Monoclinic AgCdInSe3 from first principles

This crystal was built from AgCdInSe3 (Cm; itself a constructed crystal) by rearranging the Ag and Cd atoms into a pattern of space group Cc.

How was it computed?
The geometry is from HSE06 (VASP, 450 eV cutoff) under symmetry constraints. Values from r2SCAN (VASP) and the machine-learned potential SevenNet-l3i5+D3(BJ) follow a separate relaxation.

Computing times, on virtual CPUs of a shared Intel Xeon server
Method | k-points | One run
HSE06 (VASP) | 2×2×2 | 5.8 min on 6 CPUs
r2SCAN (VASP) | 4×4×4 | 3.8 min on 4 CPUs
TM (VASP) | 4×4×4 | 7.8 min on 2 CPUs
TPSSh (VASP) | 2×2×2 | 2.6 min on 8 CPUs
SevenNet-l3i5+D3(BJ) | n/a | under 1 s on 1 CPU
One run is the wall time to compute the 12-atom cell from scratch, at fixed geometry with those k-points, plus any analysis of its bands, orbitals and charges, which differs between methods. Semilocal runs correct the energies, forces and stresses of HSE06 (VASP) for a coarse k-mesh, and a single run's time leaves them out.

The HSE06 k-mesh is coarse, which can put its gap about 0.05 eV off.

Where are the atoms?
data_AgCdInSe3
_symmetry_space_group_name_H-M 'Cc'
_symmetry_Int_Tables_number 9
_cell_length_a 7.507
_cell_length_b 12.954
_cell_length_c 7.509
_cell_angle_alpha 90
_cell_angle_beta 110.19
_cell_angle_gamma 90
loop_
_atom_site_label
_atom_site_fract_x
_atom_site_fract_y
_atom_site_fract_z
Se1 0.2777 0.2483 0.6341
Se2 0.2887 0.4139 0.1296
Se3 0.2838 0.0835 0.1254
Ag1 0.4043 0.5832 0.0038
Cd1 0.4174 0.083 0.5026
In1 0.4007 0.2502 0.0107

What does the calculation predict?
Band gap (eV): HSE06 gives 0.91, r2SCAN gives 0.33
Formation energy (eV/atom): HSE06 gives −0.611, r2SCAN gives −0.594, SevenNet-l3i5+D3(BJ) gives −0.416
Volume per atom (Å³): HSE06 gives 28.56, r2SCAN gives 28.39, SevenNet-l3i5+D3(BJ) gives 28.13
Bulk modulus (GPa): SevenNet-l3i5+D3(BJ) gives 49

In HSE06 the valence edge is mainly Se p and Ag d; the conduction edge is mainly Se s and In s. PBEsol in the program VASP disagrees on the band gap, giving 0.00 eV.

What is known of its stability?
At 0 K, SevenNet-l3i5+D3(BJ) finds no imaginary vibration at the zone centre.